Relaxed structures: Cmcm ScSi(001) on Imm2 Cu2SnTe3(101)

5 cells of ScSi(001) on 2 of Cu2SnTe3(101), with [3-10] along [11-1]; the film is strained by +1.6% and −3.9% in the plane and +0.9% along its normal. The learned potential PET-MAD placed the film on the substrate, for up to three pairs of terminations. DFT then relaxed up to 6 Å on each side of the interface, with the rest of the substrate held and the rest of the film rigid, and the same atoms of each slab alone.

The interface (16 Cu, 35 Sc, 35 Si, 8 Sn and 24 Te atoms), relaxed in r2SCAN+rVV10:
118
Lattice="3.7209 6.4596 0 -11.1628 6.4596 0 0 0 38.4" pbc="T T F"
Te -3.668 2.288 6.893
Te 0.053 4.161 6.891
Te -3.937 6.458 6.899
Te 3.505 6.458 6.899
Te -7.389 8.747 6.893
Te -3.668 10.621 6.891
Sn -8.721 6.457 7.664
Sn -1.279 6.456 7.664
Cu -1.267 2.157 7.807
Cu -4.988 4.296 7.803
Cu 2.454 4.296 7.803
Cu -4.988 8.616 7.807
Te -1.173 2.322 10.378
Te -4.895 4.136 10.373
Te -4.894 8.781 10.378
Te -8.616 10.595 10.373
Te -8.874 6.461 10.565
Te -1.433 6.461 10.565
Sn -6.13 6.46 11.248
Sn 1.312 6.46 11.248
Cu 1.179 2.2 11.344
Cu -2.542 4.259 11.344
Cu -2.542 8.66 11.344
Cu -6.263 10.719 11.344
Te -2.355 4.134 13.889
Te -9.797 8.786 13.889
Te -2.355 8.786 13.889
Te -6.076 10.593 13.889
Te -6.183 6.47 14.113
Te 1.123 6.461 14.178
Cu -7.403 4.323 14.607
Cu -7.399 8.613 14.673
Cu -3.72 2.244 14.901
Cu 0.005 4.235 14.881
Sn -10.978 6.452 14.911
Sn -3.424 6.453 15.127
Te -3.949 10.365 17.108
Te -7.959 8.748 17.172
Te -3.702 2.422 17.52
Te -0.065 4.169 17.546
Te 3.196 6.267 17.844
Sn -1.743 6.52 17.782
Cu -5.521 3.913 18.447
Sn -8.703 6.221 18.368
Cu -5.779 9.202 18.411
Te -4.948 6.717 18.687
Cu -0.576 2.281 19.328
Cu -7.986 10.26 19.36
Sc -3.332 3.726 20.239
Sc -3.445 8.886 20.192
Sc 0.427 5.021 20.307
Si -2.175 6.31 20.433
Si 1.427 7.59 20.444
Sc -7.079 7.677 20.401
Si -9.645 8.915 20.423
Si -6.044 4.923 20.451
Sc -10.759 6.338 20.548
Si -5.875 10.265 20.47
Si -1.645 4.884 22.248
Sc -4.304 6.259 22.197
Sc -0.587 2.405 22.292
Si -5.367 3.575 22.26
Sc -7.999 4.988 22.302
Si 2.043 6.234 22.296
Sc -0.571 7.548 22.291
Si -9.1 7.567 22.306
Si -5.393 8.792 22.275
Sc -8.036 10.172 22.313
Sc -3.309 3.707 24.134
Si -5.924 5.043 24.128
Sc -10.749 6.311 24.139
Si -2.233 6.341 24.12
Sc -7.024 7.585 24.136
Sc -3.316 8.863 24.146
Si -5.941 10.239 24.147
Sc 0.413 5.01 24.156
Si 1.498 7.645 24.165
Si -9.669 8.952 24.178
Sc -0.564 2.366 25.997
Si -5.366 3.59 25.997
Si -1.645 4.882 25.997
Sc -8.006 4.95 25.997
Sc -4.285 6.242 25.997
Si 2.076 6.174 25.997
Si -9.087 7.466 25.997
Sc -0.564 7.534 25.997
Si -5.366 8.758 25.997
Sc -8.006 10.118 25.997
Sc -3.295 3.667 27.822
Si -5.931 5.034 27.822
Sc 0.426 4.959 27.822
Sc -10.737 6.251 27.822
Si -2.21 6.326 27.822
Sc -7.016 7.543 27.822
Si 1.511 7.617 27.822
Sc -3.295 8.835 27.822
Si -9.652 8.909 27.822
Si -5.931 10.201 27.822
Sc -0.557 2.352 29.691
Si -5.367 3.587 29.671
Sc -7.999 4.936 29.691
Si -1.646 4.879 29.671
Sc -4.278 6.228 29.691
Si 2.075 6.17 29.671
Si -9.088 7.462 29.671
Sc -0.557 7.52 29.691
Si -5.367 8.754 29.671
Sc -7.999 10.104 29.691
Sc -3.306 3.696 31.474
Sc 0.415 4.988 31.474
Sc -10.748 6.28 31.474
Sc -7.027 7.572 31.474
Sc -3.306 8.864 31.474
Si -5.856 4.885 31.586
Si -2.135 6.177 31.586
Si 1.586 7.469 31.586
Si -9.577 8.761 31.586
Si -5.856 10.053 31.586

The strained slab of Cmcm ScSi(001) alone (35 Sc and 35 Si atoms), relaxed in r2SCAN+rVV10:
70
Lattice="3.7209 6.4596 0 -11.1628 6.4596 0 0 0 25.6" pbc="T T F"
Si -5.847 4.929 7.154
Si -2.126 6.221 7.154
Si 1.595 7.513 7.154
Si -9.568 8.805 7.154
Si -5.847 10.097 7.154
Sc -3.318 3.736 7.268
Sc 0.403 5.028 7.268
Sc -10.76 6.319 7.268
Sc -7.039 7.611 7.268
Sc -3.318 8.903 7.268
Sc -0.549 2.379 9.066
Si -5.375 3.633 9.07
Si -1.654 4.925 9.07
Sc -7.991 4.963 9.066
Si 2.067 6.217 9.07
Sc -4.27 6.255 9.066
Si -9.096 7.509 9.07
Sc -0.549 7.546 9.066
Si -5.375 8.801 9.07
Sc -7.991 10.13 9.066
Sc -3.298 3.72 10.94
Sc 0.423 5.011 10.94
Sc -10.74 6.303 10.94
Sc -7.019 7.595 10.94
Sc -3.298 8.887 10.94
Si -5.937 5.087 10.951
Si -2.216 6.378 10.951
Si 1.505 7.67 10.951
Si -9.658 8.962 10.951
Si -5.937 10.254 10.951
Sc -0.561 2.39 12.802
Si -5.363 3.614 12.802
Si -1.642 4.906 12.802
Sc -8.003 4.974 12.802
Si 2.079 6.198 12.802
Sc -4.282 6.266 12.802
Si -9.084 7.49 12.802
Sc -0.561 7.557 12.802
Si -5.363 8.781 12.802
Sc -8.003 10.141 12.802
Sc -3.292 3.691 14.627
Sc 0.429 4.982 14.627
Si -5.928 5.057 14.627
Sc -10.734 6.274 14.627
Si -2.207 6.349 14.627
Sc -7.013 7.566 14.627
Si 1.514 7.641 14.627
Si -9.649 8.933 14.627
Sc -3.292 8.858 14.627
Si -5.928 10.225 14.627
Sc -0.554 2.375 16.496
Si -5.364 3.61 16.476
Si -1.643 4.902 16.476
Sc -7.996 4.959 16.496
Si 2.078 6.194 16.476
Sc -4.275 6.251 16.496
Si -9.085 7.486 16.476
Sc -0.554 7.543 16.496
Si -5.364 8.778 16.476
Sc -7.996 10.127 16.496
Sc -3.304 3.719 18.279
Sc 0.417 5.011 18.279
Sc -10.745 6.303 18.279
Sc -7.024 7.595 18.279
Sc -3.304 8.887 18.279
Si -5.853 4.908 18.391
Si -2.132 6.2 18.391
Si 1.589 7.492 18.391
Si -9.574 8.784 18.391
Si -5.853 10.076 18.391
